Relaxed surfaces of Ba2HfPdO6 (Fm-3m)

Miller indices refer to the conventional cell with roughly a = 8.2 Å. A slab's termination, or an adsorbate's site, needn't be the most stable one. Unless it was free, the lattice is the bulk crystal's, which may come from another functional.

A (100) slab (6 Ba, 3 Hf, 18 O and 3 Pd atoms), relaxed in r2SCAN+rVV10 with the first 10 atoms held:
30
Lattice="5.7566 0 0 0 5.7566 0 0 0 26.0032" pbc="T T F"
O 0 0 12.024
Ba 2.878 0 11.997
Ba 0 2.878 11.997
O 2.878 2.878 11.971
Pd 0 0 14.033
O 1.42 1.42 14.033
O 4.336 1.42 14.033
Hf 2.878 2.878 14.033
O 1.42 4.336 14.033
O 4.336 4.336 14.033
O 0 0 7.884
O 2.878 2.878 7.9
Ba 2.878 0 8.012
Ba 0 2.878 8.012
Hf 0 0 9.912
O 1.461 1.461 9.898
O 4.295 1.461 9.898
Pd 2.878 2.878 9.904
O 1.461 4.295 9.898
O 4.295 4.295 9.898
O 0 0 16.047
O 2.878 2.878 16.113
Ba 2.878 0 16.175
Ba 0 2.878 16.175
Hf 0 0 18.02
Pd 2.878 2.878 18.029
O 1.452 1.452 18.062
O 4.304 1.452 18.062
O 1.452 4.304 18.062
O 4.304 4.304 18.062

A (110) slab (8 Ba, 4 Hf, 24 O and 4 Pd atoms), relaxed in r2SCAN+rVV10:
40
Lattice="5.7566 0 0 0 8.1411 0 0 0 27.3512" pbc="T T F"
O 4.19 4.071 8.141
O 1.733 0 8.238
O 5.685 2.042 9.328
Ba 2.909 2.076 9.262
Ba 2.909 6.065 9.262
O 5.685 6.099 9.328
Hf 0.226 0 9.406
Pd 5.609 4.071 9.38
O 1.572 4.071 10.625
O 4.184 0 10.677
O 1.323 0 11.01
O 4.512 4.071 10.968
Pd 2.905 0 12.226
O 2.895 2.009 12.212
Hf 2.815 4.071 12.228
O 2.895 6.132 12.212
Ba 5.734 2.026 12.252
Ba 5.734 6.115 12.252
O 4.389 0 13.569
O 1.324 4.071 13.583
O 1.554 0 13.769
O 4.246 4.071 13.782
Hf 0.063 0 15.124
Ba 2.901 2.044 15.099
O 5.74 2.061 15.139
Pd 5.73 4.071 15.125
Ba 2.901 6.097 15.099
O 5.74 6.08 15.139
O 1.555 4.071 16.341
O 4.123 0 16.383
O 1.306 0 16.727
O 4.451 4.071 16.674
Hf 2.652 4.071 17.945
Pd 3.026 0 17.971
O 2.95 2.029 18.023
O 2.95 6.112 18.023
Ba 5.726 1.994 18.089
Ba 5.726 6.147 18.089
O 1.146 4.071 19.113
O 4.444 0 19.21

A (210) slab (12 Ba, 6 Hf, 36 O and 6 Pd atoms), relaxed in r2SCAN+rVV10:
60
Lattice="8.1411 0 0 -4.0706 9.1021 0 0 0 26.7465" pbc="T T F"
O 0.034 5.576 8.044
Ba 5.998 1.111 8.067
O -0.17 2.675 8.819
O 2.077 7.553 8.823
O 4.242 2.826 8.9
O -2.09 7.244 9.041
Hf 0.018 7.219 8.991
Pd 4.108 7.463 9.108
Ba 2.026 4.312 9.252
O -0.026 0.215 9.355
O 4.086 0.112 9.675
Ba -1.962 4.541 9.66
O 3.919 6.018 10.335
Hf 0.061 1.919 10.624
Pd 4.079 1.86 10.615
O 6.09 1.763 10.7
O 2.076 1.934 10.67
O 0.094 6.485 10.786
O -0.019 3.733 11.541
O 4.103 3.606 11.58
Ba 1.994 8.249 11.604
Ba -1.954 8.286 11.601
Hf 4.05 5.416 12.426
O -2.016 5.531 12.382
O 0.058 0.892 12.468
O 4.025 0.862 12.468
Pd 0.003 5.483 12.51
O 2.001 5.458 12.539
O 4.073 7.331 13.232
Ba 2.039 2.746 13.38
Ba 6.102 2.715 13.367
O -0.002 7.232 13.515
O 6.14 0.003 14.207
Pd 4.068 9.081 14.237
Hf 4.091 0.046 14.32
O -0.058 4.57 14.279
O 4.117 4.599 14.278
O -2.055 9.032 14.364
Ba -2.116 6.277 15.145
Ba 2.076 6.315 15.142
O 0.019 1.729 15.205
O 4.038 1.856 15.166
O 2.052 3.698 16.047
O 3.976 8.079 15.961
Hf -0.061 3.543 16.122
O 6.065 3.527 16.076
Pd 4.062 3.602 16.131
O 0.151 8.545 16.411
Ba 1.962 0.92 17.086
O 4.055 5.349 17.072
O 0.026 5.246 17.391
Ba 6.115 1.149 17.495
Pd -0.037 7.1 17.638
O -1.981 7.319 17.706
O 3.899 2.635 17.847
Hf 4.052 7.345 17.756
O 0.17 2.786 17.928
O 1.993 7.01 17.924
Ba 2.143 4.35 18.68
O 4.036 8.987 18.703

A (211) slab (14 Ba, 7 Hf, 42 O and 7 Pd atoms), relaxed in r2SCAN+rVV10:
70
Lattice="5.7566 0 0 0 14.1008 0 0 0 27.4545" pbc="T T F"
O 5.693 13.072 7.471
O 4.641 5.843 8.01
Ba 0.044 10.722 8.407
Ba 5.613 3.579 8.703
O 2.736 3.618 8.852
O 2.682 10.847 8.885
Hf 5.698 0.089 8.963
Pd 5.47 7.15 8.955
O 4.367 8.659 9.198
O 1.42 1.226 9.536
O 4.202 1.237 9.469
O 1.282 8.278 9.627
O 0.175 5.74 10.283
Ba 2.826 5.833 10.317
Hf 2.77 9.496 10.29
Pd 2.816 2.386 10.352
O 5.708 12.813 10.36
Ba 2.832 12.911 10.486
O 1.411 3.479 11.248
O 4.276 3.526 11.174
O 4.282 10.581 11.298
O 1.38 10.577 11.368
O 2.912 8.182 12.028
O 2.857 1.164 12.05
Ba 5.709 1.213 12.142
Hf 5.732 4.689 12.069
Ba 5.747 8.278 12.087
Pd 5.699 11.732 12.072
O 1.439 5.877 12.914
O 4.289 5.9 12.854
O 1.362 12.926 12.87
O 4.287 12.921 12.857
Hf 2.828 0 13.727
Ba 2.851 3.545 13.737
O 5.694 3.477 13.734
Pd 2.876 7.05 13.727
Ba 2.851 10.556 13.718
O 5.694 10.624 13.721
O 1.439 8.224 14.541
O 1.362 1.175 14.584
O 4.287 1.18 14.598
O 4.289 8.2 14.601
Ba 5.709 12.888 15.312
Pd 5.699 2.369 15.382
Ba 5.747 5.823 15.367
O 2.912 5.919 15.427
Hf 5.732 9.412 15.385
O 2.857 12.937 15.404
O 1.38 3.523 16.087
O 4.282 3.52 16.157
O 1.411 10.622 16.207
O 4.276 10.575 16.28
Ba 2.832 1.19 16.968
O 5.708 1.288 17.094
Ba 2.826 8.268 17.137
Pd 2.816 11.714 17.103
Hf 2.77 4.605 17.164
O 0.175 8.361 17.172
O 1.282 5.823 17.828
O 1.42 12.875 17.919
O 4.202 12.864 17.986
O 4.367 5.442 18.256
Pd 5.47 6.951 18.5
Hf 5.698 14.012 18.492
O 2.682 3.254 18.57
O 2.736 10.483 18.603
Ba 5.613 10.522 18.752
Ba 0.044 3.379 19.047
O 4.641 8.258 19.444
O 5.693 1.029 19.983

A (100) slab (12 Ba, 6 Hf, 36 O and 6 Pd atoms), relaxed in r2SCAN+rVV10:
60
Lattice="5.7566 0 0 0 11.5133 0 0 0 28.0654" pbc="T T F"
O 2.878 8.87 7.931
O 0 11.281 7.893
Ba 0 8.697 8.044
Ba 2.878 11.439 8.001
Hf 0 0.096 9.831
O 1.383 7.223 9.821
O 4.373 7.223 9.821
O 1.52 1.455 9.87
O 4.236 1.455 9.87
Pd 2.878 8.616 9.884
Pd 2.878 2.923 10.032
O 1.461 10.058 9.987
O 4.296 10.058 9.987
O 1.46 4.316 10.051
O 4.297 4.316 10.051
Hf 0 5.713 10.1
O 0 0.066 12.012
Ba 0 2.838 11.965
O 2.878 2.795 11.982
O 0 5.843 12.032
Ba 2.878 5.812 11.959
O 2.878 8.533 11.971
Ba 0 8.69 11.972
Ba 2.878 11.464 11.973
Pd 0 0.004 13.996
Hf 2.878 2.878 14.033
O 1.423 4.33 14
O 4.333 4.33 14
Hf 2.878 8.635 14.033
O 1.419 10.098 13.972
O 4.338 10.098 13.972
O 1.423 1.427 14.065
O 4.333 1.427 14.065
Pd 0 5.753 14.069
O 1.419 7.172 14.093
O 4.338 7.172 14.093
O 0 11.427 16.033
Ba 0 2.919 16.1
O 2.878 2.961 16.084
O 0 5.691 16.053
Ba 2.878 5.806 16.092
Ba 0 8.58 16.093
O 2.878 8.737 16.094
Ba 2.878 11.458 16.107
Hf 0 0.044 17.965
O 1.46 1.441 18.014
O 4.297 1.441 18.014
Pd 2.878 2.834 18.033
O 1.461 7.212 18.079
O 4.296 7.212 18.079
O 1.52 4.302 18.196
O 4.236 4.302 18.196
Hf 0 5.661 18.235
Pd 2.878 8.654 18.182
O 1.383 10.047 18.244
O 4.373 10.047 18.244
Ba 0 8.573 20.021
Ba 2.878 5.831 20.064
O 2.878 8.4 20.134
O 0 5.989 20.173
